Relaxed surfaces of CaSc2O4 (Pmmn)

Miller indices refer to the conventional cell with roughly a = 10.9 Å, b = 6.3 Å, c = 5.5 Å. A slab's termination, or an adsorbate's site, needn't be the most stable one. Unless it was free, the lattice is the bulk crystal's, which may come from another functional.

A (310) slab (16 Ca, 64 O and 32 Sc atoms), relaxed in r2SCAN with the first 42 atoms held:
112
Lattice="5.4097 0 0 0 21.7461 0 0 0 27.3031" pbc="T T F"
O 1.892 7.458 11.574
O 3.517 18.331 11.574
Ca 5.256 0.114 11.731
Sc 2.705 5.551 11.731
Ca 0.154 10.987 11.731
Sc 2.705 16.424 11.731
O 3.517 3.644 11.889
O 1.892 14.517 11.889
Sc 0.03 6.991 12.349
O 4.508 8.836 12.333
Sc 5.379 17.864 12.349
O 0.902 19.709 12.333
O 0.902 4.96 12.75
O 4.508 15.833 12.75
Ca 1.933 2.775 13.332
Sc 2.705 8.212 13.332
O 1.671 10.058 13.275
Ca 3.476 13.648 13.332
Sc 2.705 19.085 13.332
O 3.739 20.931 13.275
O 3.739 6.365 13.389
O 1.671 17.238 13.389
O 0.902 0.59 13.914
O 4.508 11.463 13.914
O 0.902 7.588 14.331
Sc 5.379 9.433 14.315
O 4.508 18.461 14.331
Sc 0.03 20.306 14.315
O 3.517 1.907 14.776
O 1.892 12.78 14.776
Sc 2.705 0 14.933
Ca 5.256 5.437 14.933
Sc 2.705 10.873 14.933
Ca 0.154 16.31 14.933
O 3.517 8.966 15.091
O 1.892 19.839 15.091
O 0.902 3.285 15.535
O 4.508 14.158 15.535
Sc 5.379 1.44 15.551
Sc 0.03 12.313 15.551
O 0.902 10.283 15.952
O 4.508 21.156 15.952
O 4.455 0.493 7.613
O 0.955 11.366 7.613
Sc 0.29 9.456 8.113
Sc 5.119 20.329 8.113
O 4.832 7.71 8.201
O 0.577 18.583 8.201
O 1.832 2.036 8.443
O 3.578 12.909 8.443
Ca 0.053 5.695 8.699
Ca 5.357 16.568 8.699
Sc 2.749 0.239 8.75
O 2.028 9.19 8.831
Sc 2.661 11.112 8.75
O 3.381 20.063 8.831
Sc 5.372 1.647 8.96
Sc 0.038 12.52 8.96
O 4.565 3.559 9.243
O 0.845 14.432 9.243
O 4.566 10.44 9.516
O 0.843 21.313 9.516
Sc 2.696 2.96 10.02
Ca 3.556 8.249 10.022
Sc 2.713 13.833 10.02
Ca 1.854 19.122 10.022
O 1.679 4.788 10.069
O 3.73 15.661 10.069
O 3.745 1.085 10.242
O 1.665 11.958 10.242
O 4.506 6.12 10.77
O 0.903 16.993 10.77
Sc 5.373 4.008 11.132
Sc 0.037 14.881 11.132
O 0.951 2.256 11.237
O 4.459 13.129 11.237
Sc 2.742 2.898 16.38
Ca 2.011 7.79 16.373
Sc 2.668 13.771 16.38
Ca 3.399 18.663 16.373
O 3.75 4.642 16.565
O 1.66 15.515 16.565
O 1.743 0.819 16.684
O 3.667 11.692 16.684
O 1.007 5.82 17.195
O 4.403 16.693 17.195
O 4.433 2.068 17.44
O 0.977 12.941 17.44
Sc 0.022 3.822 17.629
Ca 4.685 9.754 17.573
Sc 5.388 14.695 17.629
Ca 0.725 20.627 17.573
O 3.673 7.475 18.084
O 1.737 18.348 18.084
O 1.923 3.353 18.31
O 0.955 8.523 18.344
O 3.486 14.226 18.31
O 4.454 19.396 18.344
Sc 2.773 5.246 18.42
Sc 2.637 16.119 18.42
Ca 2.749 1.194 18.741
Ca 2.661 12.067 18.741
Sc 0.113 6.649 18.766
Sc 5.297 17.522 18.766
O 4.597 4.883 19.142
O 0.812 15.756 19.142
O 3.375 10.105 19.42
O 2.035 20.978 19.42
Sc 2.518 8.337 19.471
Sc 2.892 19.21 19.471
O 1.807 6.443 19.851
O 3.603 17.316 19.851

A (100) slab (8 Ca, 32 O and 16 Sc atoms), relaxed in r2SCAN:
56
Lattice="6.2114 0 0 0 10.8194 0 0 0 26.23" pbc="T T F"
Ca 4.659 1.744 7.872
Ca 1.553 5.295 7.896
O 4.659 3.5 9.133
O 3.167 0.989 9.184
O 6.15 0.989 9.184
O 0.113 6.21 9.163
O 2.993 6.21 9.163
O 4.659 9.038 9.198
O 1.553 9.061 9.203
O 1.553 3.723 9.347
Sc 4.659 5.408 10.005
Sc 3.114 8.12 10.125
Sc 6.203 8.12 10.125
Sc 1.553 0.002 10.171
Sc 4.659 10.734 10.272
Sc 0.004 2.704 10.457
Sc 3.101 2.704 10.457
Sc 1.553 5.473 10.722
O 4.659 7.062 11.188
O 4.659 1.731 11.436
O 1.553 1.868 11.438
O 1.553 7.34 11.387
O 0.022 9.925 11.394
O 3.084 9.925 11.394
O 3.146 4.515 11.552
O 6.171 4.515 11.552
Ca 1.553 8.936 12.94
Ca 4.659 5.63 13.029
Ca 4.659 0.22 13.202
Ca 1.553 3.527 13.29
O 3.146 9.925 14.678
O 6.171 9.925 14.678
O 1.553 1.93 14.843
O 0.022 4.516 14.836
O 3.084 4.516 14.836
O 4.659 7.141 14.794
O 1.553 7.278 14.792
O 4.659 1.653 15.042
Sc 1.553 0.063 15.508
Sc 0.004 8.114 15.773
Sc 3.101 8.114 15.773
Sc 4.659 5.324 15.958
Sc 3.114 2.711 16.105
Sc 6.203 2.711 16.105
Sc 1.553 5.412 16.059
Sc 4.659 10.817 16.225
O 1.553 9.132 16.883
O 4.659 3.629 17.032
O 1.553 3.651 17.027
O 3.167 6.399 17.046
O 6.15 6.399 17.046
O 0.113 0.8 17.067
O 2.993 0.8 17.067
O 4.659 8.909 17.097
Ca 1.553 10.704 18.334
Ca 4.659 7.153 18.358
